Relaxed structures from a DFT study of an As vacancy near the interface of Al2O3 on cation-terminated In0.5Ga0.5As(001)

They can include metastable forms and reference structures, such as a clean host or a free molecule. Learned potentials proposed many of the starting structures, and made any amorphous part.

A periodic cell (Al116As95Ga56H4In56O196, charge -3), relaxed in HSE06:
523
Lattice="11.849 11.7451 0 -11.849 11.7451 0 0.4268 0.5867 31.418" pbc="T T T"
In -5.36 5.652 0.048
Ga -2.787 3.168 0.052
O -3.98 10.586 0.145
O 7.872 10.61 0.145
In 0.51 11.854 0.108
Ga -2.774 14.905 0.095
In -5.294 17.47 0.067
In -11.387 11.825 0.156
Ga 2.711 3.326 0.254
In -0.443 6.647 0.289
Ga 2.66 15.084 0.269
In -0.475 18.396 0.309
In -5.708 11.802 0.485
In 6.138 11.812 0.501
Ga 2.909 9.181 0.846
Ga -8.939 9.165 0.878
Ga -2.883 9.272 0.873
Ga 8.936 9.294 0.918
As 4.406 4.779 1.523
As 4.381 16.5 1.539
As -1.574 4.719 1.641
As 7.62 13.658 1.604
As -4.195 13.557 1.671
As -1.625 16.489 1.68
As -4.302 7.45 1.777
As 1.555 7.47 1.823
As -10.123 13.42 1.832
As 7.451 7.554 1.871
As -1.288 10.764 1.898
As 1.699 13.429 1.852
As 1.506 19.247 1.865
As -7.408 10.617 2.032
As 4.388 10.644 1.997
As 10.478 10.846 1.966
In 0.116 3.273 3.103
In 5.831 14.948 3.149
In -5.906 15.044 3.083
In 0.048 14.989 3.108
Ga 3.129 6.1 3.223
Ga -2.807 12.111 3.241
Ga 3.08 17.829 3.2
Ga -2.945 6.037 3.273
In -5.832 8.947 3.303
In 0.123 9.118 3.339
Ga 8.945 12.316 3.277
Ga -2.973 17.889 3.288
Ga -8.824 12.093 3.423
In 0.028 20.899 3.358
In 5.996 9.168 3.495
Ga 3.091 12.163 3.453
As -4.191 10.524 4.639
As 1.709 16.351 4.643
As -1.428 1.936 4.699
As -4.299 4.563 4.686
As 1.729 4.641 4.651
As -1.52 7.564 4.679
As 4.318 7.615 4.738
As -7.357 13.557 4.726
As -1.511 13.586 4.72
As -4.315 16.387 4.713
As 4.361 19.317 4.743
As -10.146 10.539 4.809
As 1.738 10.535 4.791
As -1.595 19.385 4.759
As 4.693 13.325 4.869
In 7.522 10.967 5.022
In -5.835 6.076 6.148
In 0.117 6.108 6.127
In -5.788 11.99 6.128
In 0.096 12.044 6.14
Ga 3.154 14.846 6.054
In 0.102 17.878 6.087
In 0.038 0.309 6.154
Ga -2.922 3.135 6.234
Ga 3.064 3.222 6.187
In 5.992 6.189 6.16
Ga -8.796 9.061 6.238
Ga -2.859 9.054 6.15
Ga -2.902 14.976 6.191
Ga 3.104 9.122 6.315
Ga 8.896 9.144 6.318
As 7.554 13.143 7.344
As 4.637 10.703 7.395
As 1.693 1.734 7.634
As -1.507 4.664 7.615
As 4.423 4.691 7.648
As -4.245 7.587 7.611
As 1.669 7.582 7.65
As -1.501 10.544 7.608
As -7.393 10.551 7.641
As 1.738 13.461 7.606
As 4.439 16.337 7.608
As -1.484 16.422 7.625
As 1.699 19.291 7.647
As 7.595 7.566 7.72
As 10.44 10.523 7.712
As -4.233 13.458 7.651
In 6.096 14.73 8.883
In 5.936 9.147 9.018
Ga 3.157 11.901 8.967
Ga 8.981 12.026 9.028
In 0.123 14.913 9.05
In 0.081 3.199 9.093
Ga -2.864 6.113 9.076
Ga 3.048 6.139 9.11
In -5.824 9.051 9.095
In 0.068 9.054 9.085
Ga -8.783 12.015 9.094
Ga -2.853 11.987 9.1
In -5.831 14.954 9.091
Ga 3.097 17.812 9.066
Ga -2.86 17.857 9.11
In 0.15 20.789 9.129
As -4.248 4.575 10.457
As 1.694 10.529 10.508
As 7.632 10.509 10.525
As 4.441 13.441 10.492
As 1.686 16.407 10.548
As 1.671 4.681 10.57
As -1.512 7.575 10.574
As 4.44 7.594 10.558
As -10.127 10.532 10.584
As -4.224 10.512 10.572
As -7.42 13.487 10.571
As -1.472 13.457 10.566
As 10.356 13.452 10.566
As -4.215 16.394 10.585
As -1.477 19.318 10.582
As 4.446 19.29 10.558
Ga 3.08 14.925 11.942
Ga -2.851 3.21 11.982
Ga 3.042 3.219 12.003
In 6.055 6.151 12.039
Ga -2.879 9.018 12.033
Ga 3.011 9.029 11.957
Ga 8.964 9.038 11.998
In -5.787 12.032 12.008
In 0.124 11.971 12.025
In 6.07 12.02 11.959
In 11.946 11.986 12.041
Ga -2.837 14.939 12.02
In 6.077 17.808 11.993
Ga 3.057 20.761 11.984
In 0.097 6.137 12.067
In 0.12 17.865 12.058
As 4.414 10.505 13.342
As -7.417 10.496 13.375
As 1.667 1.791 13.484
As -1.485 4.636 13.53
As 4.435 4.66 13.481
As -4.198 7.528 13.548
As -1.513 10.482 13.486
As 10.327 10.479 13.485
As -4.207 13.524 13.497
As 1.683 13.535 13.459
As 7.634 13.527 13.467
As -1.464 16.378 13.54
As 4.435 16.375 13.461
As 1.689 19.363 13.548
As 1.673 7.63 13.551
As -4.181 19.315 13.568
Ga 3.093 11.998 14.749
Ga -8.759 11.999 14.762
Ga 3.065 6.111 14.933
In -5.834 9.099 14.872
In 5.997 9.128 14.861
Ga -2.844 12.012 14.894
Ga 8.996 12.025 14.877
Ga 3.08 17.838 14.922
In -0.028 8.989 15.042
In -5.86 14.938 14.982
In 5.992 14.921 14.971
In -0.023 20.733 15.028
In 0.092 3.211 15.067
Ga -2.818 6.047 15.058
In 0.113 14.943 15.061
Ga -2.814 17.8 15.055
As -10.245 10.693 16.221
As 1.604 10.7 16.219
As -4.387 10.736 16.306
As 7.455 10.752 16.3
As -7.322 13.226 16.334
As 4.523 13.22 16.331
As 4.513 7.567 16.374
As 4.514 19.298 16.377
As 1.768 4.691 16.483
As -1.465 13.339 16.481
As 10.375 13.341 16.478
As -4.198 16.28 16.525
As 7.644 16.273 16.523
As 1.778 16.431 16.481
As -1.449 7.435 16.67
As -1.443 19.185 16.666
Ga 2.906 9.05 17.408
Ga 2.909 20.788 17.409
Ga -3.079 9.096 17.5
Ga 8.766 9.103 17.487
Ga 3.087 14.649 17.636
Ga -8.766 14.654 17.635
In -5.423 6.435 17.793
In -5.428 18.187 17.788
In 0.419 0.509 17.998
In 0.424 12.251 18.006
Ga -2.97 14.563 17.995
Ga 8.875 14.565 17.997
O 1.545 7.992 18.167
O 1.547 19.734 18.169
In 0.498 6.186 18.282
In -5.748 12.135 18.266
In 6.1 12.139 18.266
In 0.5 17.928 18.277
O -4.453 8.146 18.4
O 7.396 8.15 18.392
O 1.634 2.123 18.597
O 1.636 13.869 18.599
O -3.994 13.238 18.929
O 7.854 13.239 18.93
H -2.205 3.698 19.027
O -7.503 15.08 18.957
O 4.346 15.078 18.96
H -2.203 15.441 19.028
O -9.001 10.009 19.093
O 2.846 10.012 19.094
O -3.075 10.151 19.123
O 8.775 10.153 19.115
O 3.394 6.021 19.525
O 3.392 17.765 19.526
Al 1.385 8.98 19.594
O -7.477 12.447 19.608
O 4.371 12.447 19.608
Al 1.385 20.725 19.594
Al 7.246 9.293 19.749
O -6.094 10.25 19.677
O 5.756 10.25 19.675
O 0.739 4.63 19.762
Al 4.6 4.84 19.799
Al -4.605 9.291 19.754
O 0.739 16.377 19.761
Al 4.598 16.583 19.801
O -5.761 17.578 19.788
O 6.086 17.576 19.792
O -0.304 9.352 19.856
O -0.184 11.778 19.933
O 11.665 11.778 19.925
O -0.304 21.098 19.854
Al 1.181 2.966 20.077
Al -1.631 10.64 20.127
Al 10.217 10.64 20.121
Al -7.778 10.789 20.144
Al 4.072 10.789 20.144
Al 1.181 14.713 20.076
O -0.032 6.968 20.472
O -0.034 18.714 20.47
Al -7.441 13.997 20.58
Al 4.408 13.995 20.582
Al -3.808 13.229 20.748
Al 8.041 13.228 20.747
O -0.347 2.506 20.837
O -0.348 14.253 20.834
O -5.542 13.965 20.903
O 6.306 13.962 20.903
Al 3.127 6.813 21.005
O 2.3 8.323 20.956
Al 3.124 18.56 21.004
O 2.299 20.07 20.958
O 2.629 2.94 21.096
O -2.247 12.239 21.111
O 9.603 12.238 21.108
O 2.628 14.686 21.098
Al 0.485 5.521 21.243
O -4.623 8.209 21.195
O 7.226 8.21 21.191
Al 0.482 17.268 21.243
Al -0.803 8.346 21.342
Al -0.805 20.092 21.34
Al -5.623 6.714 21.357
Al 6.229 6.714 21.354
O -2.223 9.534 21.406
O -7.065 15.774 21.385
O 4.784 15.773 21.388
O -2.226 21.281 21.401
O -3.245 14.847 21.502
O 8.604 14.845 21.503
Al -0.39 12.587 21.614
Al 11.461 12.582 21.607
O -8.629 10.634 21.799
O 3.222 10.632 21.798
O -4.468 11.945 21.926
O 7.383 11.943 21.925
Al -5.105 15.441 21.914
Al 6.742 15.437 21.913
Al -1.519 3.286 21.955
O 2.147 5.664 21.993
O 4.584 6.933 21.985
Al -1.519 15.034 21.952
O 2.145 17.412 21.993
O 4.582 18.679 21.985
O -0.86 4.916 22.232
O 4.342 12.947 22.179
O -7.507 12.951 22.177
O -0.862 16.663 22.235
Al 3.099 4.09 22.441
O -10.571 12.68 22.386
O 1.278 12.678 22.389
Al 3.095 15.837 22.444
O -4.887 17.191 22.358
O 6.964 17.188 22.355
O -1.918 7.394 22.472
Al -3.319 8.553 22.49
O 0.376 9.048 22.532
Al 2.192 9.26 22.467
O -1.92 19.142 22.47
Al -3.321 20.301 22.488
O 0.373 20.793 22.531
Al 2.187 21.007 22.469
Al -5.827 12.845 22.615
Al 6.022 12.841 22.617
Al -2.829 11.5 22.8
Al 9.023 11.498 22.797
Al -8.945 12.123 22.818
Al 2.903 12.119 22.822
O -0.944 11.437 23.001
O 10.908 11.436 22.995
O -0.809 2.346 23.279
O -0.81 14.084 23.27
O -5.284 14.445 23.358
O 6.566 14.441 23.357
Al -1.536 6.034 23.493
Al -1.544 17.783 23.494
O 1.64 3.752 23.614
O 2.919 8.11 23.626
O 1.633 15.5 23.614
O 2.914 19.858 23.629
O 4.189 4.767 23.7
O -3.266 9.967 23.653
O 8.587 9.967 23.652
O 4.181 16.516 23.7
Al 1.057 2.069 23.79
Al 3.84 6.571 23.809
O -4.215 7.693 23.831
O 7.636 7.699 23.829
Al -0.007 10.23 23.811
Al 1.061 13.814 23.792
Al 3.828 18.317 23.806
Al -0.012 21.973 23.812
Al -4.535 5.992 24.039
O -2.96 12.904 23.953
O 8.895 12.899 23.952
Al -4.551 17.746 24.047
O 1.826 10.338 24.059
O 1.819 22.081 24.063
O -2.867 5.184 24.244
O -2.876 16.938 24.247
O -0.068 6.362 24.445
O -5.632 12.213 24.379
O 6.22 12.208 24.38
O -9.024 13.035 24.361
O 2.825 13.043 24.361
O -0.079 18.113 24.45
Al -4.466 13.521 24.59
Al 7.388 13.515 24.586
Al 1.216 5.114 24.731
O 5.311 6.833 24.734
Al 1.203 16.862 24.73
O 5.296 18.576 24.736
Al -1.514 13.453 24.929
Al 10.335 13.452 24.935
Al -3.647 8.954 25.088
Al 2.43 8.984 25.086
Al 8.201 8.956 25.089
Al 2.423 20.728 25.091
O 0.267 1.46 25.24
O 2.657 5.954 25.245
O -0.794 9.575 25.236
O 0.265 13.211 25.239
O -5.031 16.545 25.246
O 6.818 16.551 25.243
O 2.644 17.705 25.242
O -0.801 21.321 25.237
Al -6.789 16.41 25.251
Al 5.057 16.434 25.252
O -5.47 9.563 25.388
O 6.381 9.565 25.394
O -2.342 7.584 25.546
O -2.352 19.33 25.559
Al -3.289 4.161 25.729
Al -0.42 7.781 25.705
Al -3.292 15.91 25.731
Al -0.43 19.529 25.714
O -1.578 3.387 25.817
O -1.584 15.133 25.805
Al -6.433 8.181 25.892
Al 5.424 8.178 25.902
Al -5.733 11.245 25.867
Al 6.115 11.248 25.877
Al -8.128 13.222 25.891
Al 3.719 13.237 25.892
O -3.975 14.278 26.038
O 7.88 14.277 26.027
O -7.206 14.789 25.968
O 4.636 14.81 25.97
O 1.271 8.322 26.198
O 3.752 8.772 26.205
O 1.264 20.076 26.21
O 3.745 20.516 26.21
O 1.066 4.318 26.312
O -2.075 12.268 26.298
O 9.773 12.273 26.305
O 1.051 16.072 26.314
O -7.24 11.825 26.537
O 4.611 11.844 26.54
O -3.233 9.723 26.674
O 8.616 9.728 26.675
Al -1.536 10.528 26.697
Al 10.308 10.53 26.699
Al 0.77 1.061 26.844
Al 0.763 12.818 26.848
O 4.546 5.376 26.9
O 4.53 17.144 26.901
Al 2.643 5.121 27.025
Al 2.627 16.878 27.022
Al -0.388 3.679 27.115
O -0.69 6.586 27.059
Al -2.452 6.684 27.057
O -5.273 7.504 27.087
O 6.596 7.486 27.08
O 0.273 11.199 27.065
O -9.427 13.243 27.126
O 2.416 13.258 27.124
Al -0.406 15.437 27.113
O -0.697 18.343 27.073
Al -2.462 18.434 27.073
O 0.274 22.935 27.067
O -3.14 5.096 27.248
O -4.869 12.073 27.217
O 6.981 12.082 27.223
O -3.127 16.832 27.261
Al -3.367 13.065 27.393
Al 8.479 13.081 27.403
Al 2.627 8.111 27.589
Al 2.62 19.863 27.6
Al -6.982 15.426 27.742
Al 4.853 15.447 27.741
O -0.272 2.074 27.877
O -0.281 13.833 27.876
O 1.937 6.474 27.975
Al -4.209 8.877 28.025
Al 7.643 8.884 28.025
O 1.927 18.227 27.982
Al 5.616 6.356 28.135
Al 5.594 18.122 28.139
O 3.121 3.825 28.207
O -1.006 9.482 28.205
O 3.108 15.585 28.204
O -1.014 21.227 28.212
O 4.187 7.574 28.391
O -5.79 9.74 28.43
O 6.057 9.719 28.409
Al -6.405 12.122 28.369
Al 5.445 12.152 28.375
O 4.175 19.339 28.413
Al 0.281 6.227 28.461
O -2.974 7.51 28.454
O -6.922 13.851 28.464
O 4.921 13.875 28.468
O -3.13 14.461 28.513
O 8.658 14.483 28.514
O -5.59 16.391 28.477
O 6.234 16.419 28.484
Al 0.271 17.986 28.476
O -2.977 19.258 28.475
Al 0.397 10.425 28.615
Al 0.398 22.156 28.613
O -0.058 4.511 28.697
O 1.992 9.545 28.658
Al -3.852 16.011 28.737
Al 7.971 16.041 28.724
O -0.081 16.269 28.698
O 1.991 21.289 28.686
Al -8.75 13.709 28.771
Al 3.093 13.727 28.767
O -2.581 12.118 28.864
O 9.277 12.144 28.874
O -8.11 11.91 29.144
O 3.732 11.929 29.138
Al -1.194 13.127 29.265
Al 10.695 13.102 29.277
Al -6.643 8.598 29.433
Al 5.209 8.583 29.418
Al -1.849 8.508 29.452
O -3.393 9.557 29.483
O 8.453 9.58 29.478
Al -1.861 20.272 29.475
O -0.39 7.222 29.678
Al 3.049 10.494 29.746
O -0.045 11.767 29.732
O -0.393 18.987 29.696
O -0.029 23.484 29.746
O 6.191 7.137 29.754
O -5.66 7.153 29.757
Al -8.807 10.496 29.779
Al -3.75 11.204 29.805
Al 8.101 11.226 29.812
O -5.314 12.051 29.849
O 6.53 12.054 29.847
O 1.725 2.119 29.91
O 1.716 13.889 29.904
Al 0.669 3.536 30.042
Al 0.645 15.298 30.04
O -3.533 4.843 30.414
O -3.523 16.529 30.439
O -0.943 2.689 30.545
O -7.66 9.396 30.593
O 4.186 9.393 30.561
O -0.958 14.441 30.558
H -7.7 14.987 30.675
H 4.104 15.014 30.687
O 1.533 4.64 31.074
O 1.492 16.411 31.073
O -1.417 8.822 31.174
O 2.129 10.767 31.209
O -1.454 20.57 31.208
O -9.689 10.789 31.261
